Relaxed structures from a DFT study of Sc on Zn's site at the coherent twin boundary on (111) in ZnTe (F-43m)

They can include metastable forms and reference structures, such as a clean host or a free molecule. Learned potentials proposed many of the starting structures, and made any amorphous part.

A guest at one site (ScTe120Zn119, charge +1), relaxed in r2SCAN:
240
Lattice="12.9704 -7.4884 0 0 14.9769 0 0 0 35.3345" pbc="T T T"
Te 6.485 -3.744 2.622
Te 10.809 -3.744 2.623
Te 0 0 2.623
Te 4.324 0 2.623
Te 8.647 0 2.62
Te 2.162 3.744 2.623
Te 6.486 3.744 2.622
Te 10.809 3.744 2.623
Te 0 7.488 2.622
Te 4.324 7.488 2.62
Te 8.647 7.489 2.623
Te 2.162 11.232 2.623
Zn 8.647 -4.992 3.494
Zn 2.162 -1.248 3.493
Zn 6.487 -1.248 3.493
Zn 10.808 -1.247 3.493
Zn 0 2.497 3.493
Zn 4.324 2.497 3.494
Zn 8.647 2.495 3.493
Zn 2.163 6.241 3.493
Zn 6.484 6.241 3.493
Zn 10.809 6.24 3.493
Zn 0 9.984 3.494
Zn 4.324 9.983 3.493
Te 8.645 -4.991 6.148
Te 2.163 -1.249 6.149
Te 6.488 -1.247 6.147
Te 10.806 -1.246 6.146
Te 0 2.498 6.149
Te 4.326 2.498 6.148
Te 8.647 2.493 6.146
Te 2.165 6.242 6.146
Te 6.482 6.242 6.147
Te 10.807 6.24 6.149
Te 0 9.982 6.148
Te 4.324 9.982 6.147
Zn 10.807 -6.239 7.016
Zn 4.329 -2.499 7.013
Zn 8.648 -2.496 7.027
Zn 2.164 1.25 7.016
Zn 6.486 1.248 7.027
Zn 10.808 1.249 7.027
Zn 0 4.999 7.013
Zn 4.323 4.993 7.027
Zn 8.642 4.989 7.013
Zn 2.163 8.737 7.027
Zn 6.485 8.736 7.027
Zn 0 12.478 7.016
Te 10.8 -6.235 9.689
Te 4.34 -2.506 9.681
Te 8.646 -2.495 9.694
Te 6.486 1.248 9.694
Te 10.808 1.247 9.694
Te 2.17 1.253 9.689
Te 0 5.012 9.681
Te 4.324 4.994 9.694
Te 8.63 4.983 9.681
Te 2.162 8.736 9.694
Te 6.484 8.736 9.695
Te 0 12.471 9.689
Zn 2.176 -1.257 10.501
Zn 0 2.513 10.501
Zn 10.793 6.232 10.501
Zn 8.635 -4.986 10.576
Zn 6.489 -1.243 10.578
Zn 10.802 -1.247 10.578
Zn 4.334 2.503 10.576
Zn 8.649 2.49 10.578
Zn 2.168 6.242 10.578
Zn 6.481 6.245 10.578
Zn 0 9.972 10.576
Zn 4.321 9.979 10.578
Te 8.638 -4.987 13.23
Te 2.271 -1.311 13.191
Te 6.503 -1.255 13.231
Te 10.805 -1.229 13.231
Te 4.332 2.501 13.23
Te 8.632 2.484 13.231
Te 0 2.623 13.191
Te 6.467 6.234 13.231
Te 10.699 6.177 13.191
Te 2.165 6.259 13.231
Te 0 9.975 13.23
Te 4.338 9.972 13.231
Zn 6.48 -3.741 14.136
Zn 10.748 -3.694 14.147
Sc 0 0.001 14.124
Zn 4.397 0.028 14.147
Zn 8.647 0 14.136
Zn 6.49 3.748 14.136
Zn 10.796 3.666 14.147
Zn 2.223 3.794 14.147
Zn 0 7.482 14.136
Zn 4.323 7.489 14.136
Zn 8.574 7.516 14.147
Zn 2.174 11.155 14.147
Te 6.486 -3.745 16.776
Te 10.806 -3.734 16.781
Te 4.333 -0.003 16.781
Te 8.647 0 16.776
Te 6.483 3.743 16.776
Te 10.8 3.737 16.781
Te 2.164 3.755 16.781
Te 0 7.49 16.776
Te 4.323 7.488 16.776
Te 8.636 7.485 16.781
Te 2.169 11.225 16.781
Te 0 -0.001 16.906
Zn 10.746 -6.204 17.709
Zn 4.332 -2.502 17.676
Zn 8.637 -2.49 17.676
Zn 10.807 1.237 17.676
Zn 2.224 1.284 17.709
Zn 6.495 1.252 17.676
Zn 0 5.003 17.676
Zn 4.332 4.999 17.676
Zn 8.637 4.987 17.676
Zn 2.163 8.725 17.676
Zn 6.474 8.74 17.676
Zn 0 12.408 17.71
Te 10.8 -6.236 20.331
Te 4.325 -2.498 20.31
Te 8.645 -2.495 20.311
Te 6.487 1.248 20.311
Te 10.808 1.246 20.311
Te 2.169 1.252 20.331
Te 0 4.995 20.31
Te 4.325 4.993 20.311
Te 8.644 4.991 20.31
Te 2.162 8.734 20.311
Te 6.483 8.737 20.311
Te 0 12.471 20.332
Zn 8.634 -4.985 21.21
Zn 2.169 -1.253 21.203
Zn 6.485 -1.247 21.201
Zn 10.806 -1.249 21.201
Zn -0.001 2.504 21.203
Zn 4.336 2.503 21.21
Zn 8.648 2.494 21.201
Zn 2.163 6.24 21.201
Zn 6.484 6.242 21.201
Zn 10.801 6.236 21.203
Zn 0 9.969 21.21
Zn 4.322 9.983 21.201
Te 8.644 -4.991 23.843
Te 2.162 -1.249 23.839
Te 6.485 -1.248 23.838
Te 10.808 -1.249 23.838
Te 0 2.496 23.839
Te 4.325 2.497 23.843
Te 8.647 2.496 23.838
Te 2.161 6.24 23.838
Te 6.485 6.24 23.838
Te 10.807 6.24 23.839
Te 0 9.981 23.843
Te 4.323 9.984 23.838
Zn 6.482 -3.743 24.731
Zn 10.807 -3.744 24.73
Zn -0.001 -0.001 24.728
Zn 4.324 0 24.73
Zn 8.646 -0.001 24.729
Zn 2.162 3.745 24.73
Zn 6.487 3.745 24.731
Zn 10.807 3.742 24.73
Zn -0.001 7.485 24.731
Zn 4.323 7.488 24.729
Zn 8.645 7.488 24.73
Zn 2.162 11.231 24.73
Te 6.484 -3.744 27.38
Te 10.808 -3.745 27.379
Te 0 0 27.377
Te 4.323 0 27.379
Te 8.647 0 27.378
Te 2.161 3.744 27.379
Te 6.486 3.744 27.38
Te 10.808 3.744 27.379
Te 0 7.487 27.38
Te 4.323 7.488 27.378
Te 8.647 7.488 27.379
Te 2.161 11.232 27.379
Zn 8.646 -4.993 28.264
Zn 2.161 -1.248 28.264
Zn 6.485 -1.248 28.265
Zn 10.808 -1.249 28.265
Zn 0 2.496 28.264
Zn 4.324 2.496 28.264
Zn 8.647 2.495 28.265
Zn 2.162 6.24 28.265
Zn 6.485 6.241 28.265
Zn 10.809 6.24 28.264
Zn 0 9.984 28.264
Zn 4.323 9.984 28.265
Te 8.647 -4.993 30.906
Te 2.161 -1.248 30.906
Te 6.485 -1.248 30.906
Te 10.808 -1.249 30.906
Te 0 2.496 30.906
Te 4.323 2.496 30.906
Te 8.647 2.496 30.906
Te 2.162 6.24 30.906
Te 6.485 6.24 30.906
Te 10.809 6.24 30.906
Te 0 9.984 30.906
Te 4.323 9.984 30.906
Zn 10.809 -6.241 31.784
Zn 4.323 -2.496 31.784
Zn 8.647 -2.497 31.784
Zn 2.162 1.248 31.784
Zn 6.485 1.248 31.784
Zn 10.809 1.248 31.784
Zn 0 4.992 31.784
Zn 4.323 4.992 31.784
Zn 8.647 4.992 31.784
Zn 2.161 8.736 31.784
Zn 6.485 8.736 31.784
Zn 0 12.48 31.784
Te 10.809 -6.241 34.431
Te 4.323 -2.496 34.431
Te 8.647 -2.497 34.431
Te 2.162 1.248 34.431
Te 6.485 1.248 34.431
Te 10.809 1.248 34.431
Te 0 4.992 34.431
Te 4.323 4.992 34.431
Te 8.647 4.992 34.431
Te 2.161 8.737 34.431
Te 6.486 8.736 34.431
Te 0 12.481 34.431
Zn 6.485 -3.744 35.306
Zn 10.809 -3.744 35.306
Zn 0 0 35.306
Zn 4.323 0 35.306
Zn 8.647 0 35.304
Zn 2.162 3.744 35.306
Zn 6.485 3.744 35.306
Zn 10.809 3.744 35.306
Zn 0 7.488 35.306
Zn 4.324 7.488 35.304
Zn 8.647 7.488 35.306
Zn 2.162 11.233 35.306

A guest at one site (ScTe120Zn119, charge +1), relaxed in r2SCAN:
240
Lattice="12.9704 -7.4884 0 0 14.9769 0 0 0 35.3345" pbc="T T T"
Zn 6.491 -3.747 -0.001
Zn 10.796 -3.665 0.01
Zn 4.396 -0.028 0.009
Zn 8.647 0 -0.001
Zn 6.48 3.741 -0.001
Zn 10.748 3.695 0.01
Zn 2.175 3.822 0.01
Zn 0 7.495 -0.001
Zn 4.324 7.488 -0.001
Zn 8.574 7.461 0.009
Zn 2.222 11.184 0.009
Te 6.484 -3.743 2.638
Te 10.801 -3.737 2.644
Te 4.334 0.004 2.644
Te 8.648 0 2.639
Te 6.488 3.745 2.639
Te 10.807 3.734 2.644
Te 2.171 3.752 2.644
Te 0.001 7.487 2.638
Te 4.324 7.489 2.639
Te 8.637 7.492 2.643
Te 2.164 11.222 2.644
Te 0.001 0 2.77
Zn 8.638 -4.987 3.539
Zn 6.496 -1.252 3.538
Zn 10.808 -1.237 3.538
Zn 4.334 2.502 3.539
Zn 8.639 2.489 3.538
Zn 6.476 6.236 3.538
Zn 2.164 6.252 3.538
Zn 0.001 9.974 3.539
Zn 4.333 9.978 3.538
Zn 2.226 -1.284 3.572
Zn 0.001 2.569 3.572
Zn 10.746 6.204 3.572
Te 8.645 -4.991 6.172
Te 2.17 -1.252 6.193
Te 6.488 -1.248 6.173
Te 10.809 -1.246 6.173
Te 0.001 2.505 6.193
Te 4.327 2.498 6.173
Te 8.646 2.495 6.173
Te 2.163 6.243 6.173
Te 6.484 6.24 6.173
Te 10.802 6.236 6.193
Te 0.001 9.982 6.172
Te 4.326 9.983 6.173
Zn 10.802 -6.236 7.071
Zn 4.337 -2.503 7.077
Zn 8.649 -2.494 7.069
Zn 6.487 1.246 7.069
Zn 10.807 1.249 7.069
Zn 2.17 1.253 7.071
Zn 0.001 5.007 7.077
Zn 4.323 4.994 7.069
Zn 8.635 4.985 7.077
Zn 2.165 8.737 7.069
Zn 6.485 8.735 7.069
Zn 0.001 12.472 7.071
Te 10.809 -6.24 9.716
Te 4.326 -2.498 9.72
Te 8.648 -2.496 9.715
Te 2.162 1.248 9.716
Te 6.485 1.247 9.715
Te 10.809 1.249 9.715
Te 0 4.995 9.72
Te 4.323 4.992 9.715
Te 8.645 4.991 9.72
Te 2.163 8.737 9.715
Te 6.486 8.736 9.715
Te 0 12.48 9.716
Zn 8.646 -4.992 10.605
Zn 2.163 -1.249 10.605
Zn 6.488 -1.248 10.607
Zn 10.808 -1.246 10.607
Zn 0 2.497 10.605
Zn 4.325 2.497 10.605
Zn 8.646 2.494 10.607
Zn 2.163 6.242 10.607
Zn 6.483 6.241 10.607
Zn 10.808 6.24 10.605
Zn 0 9.983 10.605
Zn 4.325 9.982 10.607
Te 8.647 -4.992 13.243
Te 2.162 -1.248 13.243
Te 6.486 -1.248 13.244
Te 10.809 -1.248 13.244
Te 0 2.496 13.243
Te 4.324 2.496 13.243
Te 8.647 2.496 13.244
Te 2.162 6.241 13.244
Te 6.485 6.24 13.244
Te 10.809 6.24 13.243
Te 0 9.985 13.243
Te 4.324 9.984 13.244
Zn 6.486 -3.744 14.125
Zn 10.809 -3.744 14.125
Zn 0 0 14.124
Zn 4.324 0 14.125
Zn 8.647 0 14.126
Zn 2.162 3.744 14.125
Zn 6.485 3.744 14.125
Zn 10.809 3.744 14.125
Zn 0 7.489 14.125
Zn 4.324 7.488 14.126
Zn 8.647 7.488 14.125
Zn 2.162 11.232 14.125
Te 6.485 -3.744 16.768
Te 10.809 -3.744 16.768
Te 0 0 16.768
Te 4.323 0 16.768
Te 8.647 0 16.769
Te 2.162 3.744 16.768
Te 6.485 3.744 16.768
Te 10.809 3.744 16.768
Te 0 7.488 16.768
Te 4.323 7.488 16.769
Te 8.647 7.488 16.768
Te 2.162 11.233 16.768
Zn 10.809 -6.241 17.646
Zn 4.323 -2.496 17.646
Zn 8.647 -2.497 17.646
Zn 2.162 1.248 17.646
Zn 6.485 1.248 17.646
Zn 10.809 1.248 17.646
Zn 0 4.992 17.646
Zn 4.323 4.992 17.646
Zn 8.647 4.992 17.646
Zn 2.161 8.736 17.646
Zn 6.485 8.736 17.646
Zn 0 12.481 17.646
Te 10.809 -6.241 20.294
Te 4.323 -2.496 20.293
Te 8.647 -2.496 20.293
Te 2.162 1.248 20.294
Te 6.485 1.248 20.293
Te 10.809 1.248 20.293
Te 0 4.992 20.294
Te 4.323 4.992 20.293
Te 8.647 4.992 20.293
Te 2.161 8.736 20.293
Te 6.485 8.737 20.293
Te 0 12.481 20.294
Zn 8.647 -4.993 21.168
Zn 2.162 -1.248 21.168
Zn 6.485 -1.248 21.168
Zn 10.808 -1.248 21.168
Zn 0 2.496 21.168
Zn 4.323 2.496 21.168
Zn 8.647 2.496 21.168
Zn 2.162 6.24 21.168
Zn 6.485 6.24 21.168
Zn 10.809 6.24 21.168
Zn 0 9.984 21.168
Zn 4.323 9.984 21.168
Te 8.646 -4.992 23.819
Te 2.162 -1.248 23.819
Te 6.485 -1.248 23.818
Te 10.807 -1.248 23.818
Te 0 2.496 23.819
Te 4.324 2.496 23.819
Te 8.647 2.495 23.818
Te 2.162 6.24 23.818
Te 6.484 6.241 23.818
Te 10.808 6.24 23.819
Te 0 9.984 23.819
Te 4.323 9.984 23.818
Zn 6.483 -3.744 24.694
Zn 10.808 -3.744 24.695
Zn 0 0 24.695
Zn 4.324 0 24.695
Zn 8.646 0 24.697
Zn 2.162 3.744 24.695
Zn 6.486 3.745 24.694
Zn 10.808 3.743 24.695
Zn 0 7.486 24.694
Zn 4.323 7.488 24.697
Zn 8.646 7.488 24.695
Zn 2.161 11.232 24.695
Te 6.481 -3.742 27.358
Te 10.807 -3.743 27.36
Te 0 0 27.362
Te 4.325 0.001 27.36
Te 8.647 0 27.362
Te 2.163 3.746 27.36
Te 6.49 3.747 27.358
Te 10.808 3.742 27.36
Te 0 7.483 27.358
Te 4.323 7.488 27.362
Te 8.645 7.489 27.36
Te 2.162 11.231 27.36
Zn 8.642 -4.989 28.225
Zn 2.164 -1.249 28.227
Zn 6.486 -1.248 28.238
Zn 10.808 -1.248 28.238
Zn 0 2.499 28.227
Zn 4.329 2.499 28.225
Zn 8.647 2.495 28.238
Zn 2.163 6.241 28.238
Zn 6.484 6.241 28.238
Zn 10.806 6.239 28.227
Zn 0 9.979 28.225
Zn 4.323 9.984 28.238
Te 8.631 -4.983 30.88
Te 2.171 -1.253 30.888
Te 6.487 -1.248 30.894
Te 10.808 -1.247 30.894
Te 0 2.506 30.888
Te 4.34 2.506 30.88
Te 8.646 2.495 30.894
Te 2.163 6.242 30.894
Te 6.484 6.241 30.894
Te 10.8 6.235 30.888
Te 0 9.965 30.88
Te 4.324 9.983 30.894
Zn 10.795 -6.232 31.696
Zn 2.176 1.257 31.694
Zn 0 12.464 31.694
Zn 4.335 -2.503 31.77
Zn 8.649 -2.491 31.773
Zn 6.489 1.243 31.773
Zn 10.803 1.247 31.773
Zn 0 5.006 31.77
Zn 4.321 4.998 31.773
Zn 8.636 4.986 31.771
Zn 2.168 8.736 31.773
Zn 6.482 8.732 31.773
Te 10.701 -6.177 34.388
Te 4.332 -2.501 34.427
Te 8.632 -2.483 34.428
Te 10.806 1.229 34.428
Te 2.27 1.311 34.387
Te 6.503 1.254 34.428
Te 0.001 5.002 34.427
Te 4.338 5.004 34.428
Te 8.639 4.987 34.427
Te 2.166 8.718 34.428
Te 6.468 8.743 34.428
Te 0 12.355 34.387
Sc 0 0 35.323
